Relaxed crystal structures

RhPdAs (P4/nmm), relaxed in r2SCAN:
{"group": "P4/nmm", "origin": 2, "cell": {"a": 3.889, "c": 6.167}, "sites": [["Rh", "2a", 0.75, 0.25, 0], ["Pd", "2c", 0.25, 0.25, 0.3713], ["As", "2c", 0.25, 0.25, 0.7597]]}

RhPdP (P4/nmm), relaxed in r2SCAN:
{"group": "P4/nmm", "origin": 2, "cell": {"a": 3.816, "c": 5.93}, "sites": [["Rh", "2a", 0.75, 0.25, 0], ["Pd", "2c", 0.25, 0.25, 0.3901], ["P", "2c", 0.25, 0.25, 0.7701]]}

RhPdSb (P4/nmm), relaxed in r2SCAN:
{"group": "P4/nmm", "origin": 2, "cell": {"a": 4.031, "c": 6.5}, "sites": [["Rh", "2a", 0.75, 0.25, 0], ["Pd", "2c", 0.25, 0.25, 0.3452], ["Sb", "2c", 0.25, 0.25, 0.7449]]}

RhPdSb (P21/m), no spin, relaxed in r2SCAN:
{"group": "P2_1/m", "cell": {"a": 4.084, "b": 4.013, "c": 6.413, "beta": 95.85}, "sites": [["Rh", "2e", 0.7491, 0.25, -0.0019], ["Pd", "2e", 0.32, 0.25, 0.3472], ["Sb", "2e", 0.2071, 0.25, 0.7409]]}

PdPtGe (P4/nmm), relaxed in r2SCAN:
{"group": "P4/nmm", "origin": 2, "cell": {"a": 3.863, "c": 6.4}, "sites": [["Pt", "2a", 0.75, 0.25, 0], ["Pd", "2c", 0.25, 0.25, 0.3669], ["Ge", "2c", 0.25, 0.25, 0.741]]}

NiRhAs (P4/nmm), relaxed in r2SCAN:
{"group": "P4/nmm", "origin": 2, "cell": {"a": 3.821, "c": 5.801}, "sites": [["Rh", "2a", 0.75, 0.25, 0], ["Ni", "2c", 0.25, 0.25, 0.3478], ["As", "2c", 0.25, 0.25, 0.7328]]}
